Relaxed crystal structures

CsPrMnTe3 (Cmcm), relaxed in r2SCAN+rVV10:
{"group": "Cmcm", "cell": {"a": 4.545, "b": 16.627, "c": 12.084}, "sites": [["Cs", "4c", 0, 0.258, 0.25], ["Pr", "4a", 0, 0, 0], ["Mn", "4c", 0, 0.5401, 0.25], ["Te", "4c", 0, 0.9421, 0.25], ["Te", "8f", 0, 0.3723, 0.5614]]}

Cd4MnTe5 (I-4), relaxed in r2SCAN:
{"group": "I-4", "cell": {"a": 10.291, "c": 6.513}, "sites": [["Cd", "8g", 0.1003, 0.2982, 0.5005], ["Mn", "2a", 0, 0, 0], ["Te", "2c", 0, 0.5, 0.25], ["Te", "8g", 0.0969, 0.805, 0.7581]]}

Tl2MnGeTe4 (I-42m), relaxed in r2SCAN+rVV10:
{"group": "I-42m", "cell": {"a": 8.453, "c": 6.933}, "sites": [["Tl", "4c", 0, 0.5, 0], ["Mn", "2a", 0, 0, 0], ["Ge", "2b", 0, 0, 0.5], ["Te", "8i", 0.1713, 0.1713, 0.2653]]}

Tl2MnGeTe4 (I-42m), relaxed in r2SCAN:
{"group": "I-42m", "cell": {"a": 8.582, "c": 6.988}, "sites": [["Tl", "4c", 0, 0.5, 0], ["Mn", "2a", 0, 0, 0], ["Ge", "2b", 0, 0, 0.5], ["Te", "8i", 0.1685, 0.1685, 0.2664]]}
